Relaxed crystal structures

LiVO2(SO4) (Pna21), relaxed in r2SCAN+U:
{"group": "Pna2_1", "cell": {"a": 10.279, "b": 4.755, "c": 8.751}, "sites": [["Li", "4a", 0.9175, 0.9316, 0.262], ["V", "4a", 0.6136, 0.0419, 0.4352], ["S", "4a", 0.7199, 0.4063, 0.2296], ["O", "4a", 0.7293, 0.7047, 0.2596], ["O", "4a", 0.5834, 0.2951, 0.248], ["O", "4a", 0.7663, 0.3373, 0.0729], ["O", "4a", 0.7916, 0.2295, 0.3428], ["O", "4a", 0.9395, 0.7612, 0.0599], ["O", "4a", 0.9973, 0.6772, 0.405]]}

LiV2O5F (Cm), relaxed in r2SCAN+U:
{"group": "Cm", "cell": {"a": 9.245, "b": 3.539, "c": 6.605, "beta": 110.3}, "sites": [["Li", "2a", 0, 0, 0], ["V", "2a", 0.2131, 0, 0.6832], ["V", "2a", 0.8157, 0, 0.373], ["O", "2a", 0.0503, 0, 0.7315], ["F", "2a", 0.9861, 0, 0.2938], ["O", "2a", 0.3532, 0, 0.9139], ["O", "2a", 0.6798, 0, 0.1461], ["O", "2a", 0.332, 0, 0.4522], ["O", "2a", 0.7106, 0, 0.5795]]}

Li2V2O5(SO4) (Cc), relaxed in r2SCAN+U:
{"group": "Ia", "cell": {"a": 8.715, "b": 9.207, "c": 9.104, "beta": 89.68}, "sites": [["Li", "4a", 0.3848, 0.8263, 0.115], ["Li", "4a", 0.6261, 0.6449, 0.0802], ["V", "4a", 0.0318, 0.7506, 0.9281], ["V", "4a", 0.2084, 0.0523, 0.9421], ["S", "4a", 0.8234, 0.4525, 0.9484], ["O", "4a", 0.0328, 0.7512, 0.7554], ["O", "4a", 0.1974, 0.8568, -0.0209], ["O", "4a", 0.3997, 0.1124, -0.0211], ["O", "4a", 0.0951, 0.1454, 0.0524], ["O", "4a", 0.1659, 0.0875, 0.7733], ["O", "4a", 0.8463, 0.6133, -0.0301], ["O", "4a", 0.6517, 0.4335, -0.0283], ["O", "4a", 0.9025, 0.3756, 0.0655], ["O", "4a", 0.8682, 0.4079, 0.8026]]}

Li2V2O5(SO4) (Cm), no spin, relaxed in r2SCAN+U:
{"group": "Cm", "cell": {"a": 9.411, "b": 5.219, "c": 9.235, "beta": 121.15}, "sites": [["Li", "4b", 0.5103, 0.2495, 0.5204], ["V", "2a", 0.0423, 0, -0.0057], ["V", "2a", 0.1362, 0.5, 0.2848], ["S", "2a", 0.8632, 0.5, 0.724], ["O", "2a", 0.1941, 0, 0.9683], ["O", "4b", 0.0845, 0.2375, 0.1488], ["O", "4b", 0.89, 0.2626, 0.8245], ["O", "2a", 0.3379, 0.5, 0.4278], ["O", "2a", 1.0278, 0.5, 0.3804], ["O", "2a", 0.6881, 0.5, 0.5876], ["O", "2a", -0.0236, 0.5, 0.6591]]}

Li2V2O5(SO4) (P-3), no spin, relaxed in r2SCAN+U:
{"group": "P-3", "cell": {"a": 5.235, "c": 18.229}, "sites": [["Li", "2d", "2/3", "1/3", 0.088], ["Li", "2c", 0, 0, 0.1363], ["S", "2d", "1/3", "2/3", 0.0935], ["V", "2c", 0, 0, 0.3375], ["V", "2d", "1/3", "2/3", 0.4069], ["O", "2d", "1/3", "2/3", 0.0139], ["O", "6g", 0.5988, 0.6624, 0.122], ["O", "2c", 0, 0, 0.2509], ["O", "6g", 0.2908, 0.3333, 0.3721], ["O", "2d", "1/3", "2/3", 0.4935]]}

Li2VO2(AsO4) (Pna21), relaxed in r2SCAN+U:
{"group": "Pna2_1", "cell": {"a": 10.322, "b": 4.791, "c": 8.671}, "sites": [["Li", "4a", 0.6319, 0.9774, 0.0695], ["Li", "4a", 0.9086, 0.9678, 0.2762], ["V", "4a", 0.6064, 0.0274, 0.45], ["As", "4a", 0.7172, 0.438, 0.2523], ["O", "4a", 0.717, 0.7849, 0.2595], ["O", "4a", 0.5705, 0.2707, 0.2648], ["O", "4a", 0.7804, 0.3156, 0.0834], ["O", "4a", 0.7874, 0.2636, 0.4001], ["O", "4a", 0.9535, 0.737, 0.08], ["O", "4a", 0.9871, 0.6913, 0.4195]]}

Li2V2O5(SO4) (Cc), no spin, relaxed in r2SCAN+U:
{"group": "Ia", "cell": {"a": 8.74, "b": 9.142, "c": 9.037, "beta": 90.19}, "sites": [["Li", "4a", 0.3848, 0.8271, 0.115], ["Li", "4a", 0.6166, 0.6408, 0.0749], ["V", "4a", 0.0247, 0.7482, 0.022], ["V", "4a", 0.204, 0.0511, 0.9395], ["S", "4a", 0.8156, 0.4525, 0.9479], ["O", "4a", 0.0217, 0.7317, 0.1954], ["O", "4a", 0.1928, 0.8574, 0.9905], ["O", "4a", 0.3955, 0.1098, 0.9793], ["O", "4a", 0.0904, 0.1497, 0.0445], ["O", "4a", 0.1649, 0.0802, 0.7672], ["O", "4a", 0.8375, 0.615, 0.9642], ["O", "4a", 0.6433, 0.434, 0.9643], ["O", "4a", 0.8924, 0.3786, 0.0705], ["O", "4a", 0.8638, 0.403, 0.8042]]}

Li2V2O5(SO4) (Fmm2), no spin, relaxed in r2SCAN+U:
{"group": "Fmm2", "cell": {"a": 12.589, "b": 12.626, "c": 9.14}, "sites": [["Li", "8c", 0, 0.1104, 0], ["Li", "8d", 0.1057, 0, 0.4875], ["V", "8b", 0.25, 0.25, 0.3263], ["V", "8d", 0.1916, 0, 0.8485], ["S", "8c", 0, 0.2026, 0.3346], ["O", "8b", 0.25, 0.25, 0.1548], ["O", "8c", 0, 0.1114, 0.4324], ["O", "8c", 0, 0.1756, 0.1821], ["O", "8d", 0.1028, 0, 0.9794], ["O", "8d", 0.1368, 0, 0.6872], ["O", "16e", 0.0936, 0.226, 0.8711], ["O", "16e", 0.2269, 0.1145, 0.3806]]}
